Relaxed surfaces of RuMo2B2 (P4/mnc)

Miller indices refer to the conventional cell with roughly a = 5.9 Å, c = 6.4 Å. A slab's termination, or an adsorbate's site, needn't be the most stable one. Unless it was free, the lattice is the bulk crystal's, which may come from another functional.

A (101) slab (16 B, 16 Mo and 8 Ru atoms), relaxed in RPBE:
40
Lattice="5.9072 0 0 0 8.7485 0 0 0 22.0968" pbc="T T F"
B 3.68 0.083 7.4
B 5.181 4.457 7.4
Mo 4.727 2.212 7.606
Mo 4.134 6.587 7.606
Ru 2.954 4.214 7.902
Ru 0 8.589 7.902
B 0.727 3.627 7.986
B 2.227 8.001 7.986
Mo 2.07 1.608 8.146
Mo 0.883 5.982 8.146
B 3.658 2.383 9.587
B 5.202 6.757 9.587
Mo 4.95 4.352 9.682
Mo 3.911 8.726 9.682
Ru 5.893 1.781 9.852
Ru 2.968 6.155 9.852
Mo 1.834 3.762 10.264
Mo 1.119 8.136 10.264
B 2.302 1.501 10.466
B 0.652 5.876 10.466
B 5.255 0.426 11.631
B 3.606 4.801 11.631
Mo 4.073 2.54 11.833
Mo 4.788 6.914 11.833
Ru 2.94 0.147 12.244
Ru 0.014 4.521 12.244
Mo 0.958 1.95 12.415
Mo 1.996 6.325 12.415
B 2.249 3.919 12.51
B 0.705 8.294 12.51
Mo 5.024 0.32 13.951
Mo 3.837 4.694 13.951
B 5.18 2.675 14.111
B 3.68 7.049 14.111
Ru 2.954 2.088 14.194
Ru 0 6.462 14.194
Mo 1.181 4.09 14.49
Mo 1.773 8.464 14.49
B 0.726 1.845 14.697
B 2.227 6.219 14.697

A (101) slab with H added as an adsorbate (32 B, 1 H, 32 Mo and 16 Ru atoms), relaxed in RPBE with the first 40 atoms held:
81
Lattice="5.9072 8.7485 0 -5.9072 8.7485 0 0 0 22.0968" pbc="T T F"
B -0.726 4.457 6.15
B -2.227 8.832 6.15
B 3.68 8.832 6.15
B -0.726 13.206 6.15
Mo -1.181 2.212 6.356
Mo -1.773 6.587 6.356
Mo 4.134 6.587 6.356
Mo -1.181 10.961 6.356
B 0.727 3.627 6.736
B -3.68 8.001 6.736
B 2.227 8.001 6.736
Ru 0 8.589 6.652
B 0.727 12.375 6.736
Ru -2.954 12.963 6.652
Ru 2.954 12.963 6.652
Ru 0 17.337 6.652
Mo 0.883 5.982 6.896
Mo -3.837 10.356 6.896
Mo 2.07 10.356 6.896
Mo 0.883 14.731 6.896
B -0.705 6.757 8.337
B -2.249 11.131 8.337
B 3.658 11.131 8.337
B -0.705 15.506 8.337
Mo -0.958 4.352 8.432
Mo -1.996 8.726 8.432
Mo 3.911 8.726 8.432
Mo -0.958 13.1 8.432
Ru -0.014 1.781 8.602
Ru -2.94 6.155 8.602
Ru 2.968 6.155 8.602
Ru -0.014 10.53 8.602
Mo 1.834 3.762 9.014
Mo -4.788 8.136 9.014
Mo 1.119 8.136 9.014
Mo 1.834 12.511 9.014
B 0.652 5.876 9.216
B -3.606 10.25 9.216
B 2.302 10.25 9.216
B 0.652 14.624 9.216
B -2.306 4.802 10.378
B -0.65 9.178 10.387
B 5.258 9.178 10.382
B -2.307 13.551 10.385
Mo -1.11 6.914 10.589
Mo -1.84 11.282 10.587
Mo 4.077 11.296 10.582
Mo -1.123 15.665 10.585
Ru 0.014 4.524 11.002
Ru -2.96 8.885 11.01
Ru 2.94 8.909 10.978
Ru 0.008 13.268 10.989
Mo 0.966 1.948 11.172
Mo -3.919 6.319 11.153
Mo 1.996 6.338 11.173
Mo 0.954 10.7 11.16
B 2.244 3.921 11.256
B -5.207 8.292 11.259
B 0.715 8.306 11.261
B 2.244 12.664 11.258
Mo -2.08 4.688 12.695
Mo -0.863 9.069 12.723
Mo 5.012 9.061 12.698
Mo -2.078 13.432 12.701
B -2.259 7.055 12.787
B -0.729 2.669 12.861
B 3.691 7.036 12.874
Ru 2.96 10.834 12.939
B -0.724 11.42 12.867
Ru 0.002 15.204 12.941
Ru -0.004 6.425 12.982
Ru -2.945 10.816 12.958
Mo 1.18 4.059 13.242
Mo 1.807 8.442 13.248
Mo -4.148 8.458 13.243
Mo 1.173 12.837 13.239
B -3.68 6.219 13.436
B 2.239 6.2 13.441
B 0.744 10.608 13.432
B 0.72 1.837 13.453
H 0.047 7.949 14.08

A (101) slab with H added as an adsorbate (32 B, 1 H, 32 Mo and 16 Ru atoms), relaxed in RPBE with the first 40 atoms held:
81
Lattice="5.9072 8.7485 0 -5.9072 8.7485 0 0 0 22.0968" pbc="T T F"
B -0.726 4.457 6.15
B -2.227 8.832 6.15
B 3.68 8.832 6.15
B -0.726 13.206 6.15
Mo -1.181 2.212 6.356
Mo -1.773 6.587 6.356
Mo 4.134 6.587 6.356
Mo -1.181 10.961 6.356
B 0.727 3.627 6.736
B -3.68 8.001 6.736
B 2.227 8.001 6.736
Ru 0 8.589 6.652
B 0.727 12.375 6.736
Ru -2.954 12.963 6.652
Ru 2.954 12.963 6.652
Ru 0 17.337 6.652
Mo 0.883 5.982 6.896
Mo -3.837 10.356 6.896
Mo 2.07 10.356 6.896
Mo 0.883 14.731 6.896
B -0.705 6.757 8.337
B -2.249 11.131 8.337
B 3.658 11.131 8.337
B -0.705 15.506 8.337
Mo -0.958 4.352 8.432
Mo -1.996 8.726 8.432
Mo 3.911 8.726 8.432
Mo -0.958 13.1 8.432
Ru -0.014 1.781 8.602
Ru -2.94 6.155 8.602
Ru 2.968 6.155 8.602
Ru -0.014 10.53 8.602
Mo 1.834 3.762 9.014
Mo -4.788 8.136 9.014
Mo 1.119 8.136 9.014
Mo 1.834 12.511 9.014
B 0.652 5.876 9.216
B -3.606 10.25 9.216
B 2.302 10.25 9.216
B 0.652 14.624 9.216
B -2.304 4.804 10.38
B -0.654 9.177 10.383
B 5.257 9.179 10.386
B -2.303 13.549 10.381
Mo -1.119 6.916 10.586
Mo -1.83 11.289 10.586
Mo 4.069 11.292 10.584
Mo -1.121 15.669 10.585
Ru 0.013 4.522 10.996
Ru -2.971 8.898 10.989
Ru 2.939 8.911 10.999
Ru 0.017 13.271 10.989
Mo 0.959 1.954 11.164
Mo -3.909 6.326 11.168
Mo 1.998 6.333 11.167
Mo 0.954 10.702 11.167
B 2.248 3.921 11.259
B -5.194 8.295 11.252
B 0.702 8.3 11.264
B 2.255 12.659 11.264
Mo -2.076 4.71 12.699
Mo -0.889 9.07 12.701
Mo 5.038 9.062 12.705
Mo -2.067 13.436 12.698
B -0.712 2.7 12.825
Ru 0.001 6.459 12.946
B 3.685 7.036 12.851
B -2.227 7.058 12.867
Ru -2.954 10.832 12.945
B -0.732 11.427 12.869
Ru 0.002 15.208 12.947
Ru 2.942 10.879 12.99
Mo 1.186 4.092 13.241
Mo 1.771 8.441 13.242
Mo -4.139 8.466 13.24
Mo 1.168 12.852 13.242
B 0.73 1.859 13.443
B -3.68 6.229 13.45
B 2.229 6.217 13.446
B 0.719 10.594 13.434
H 3.411 9.573 14.038
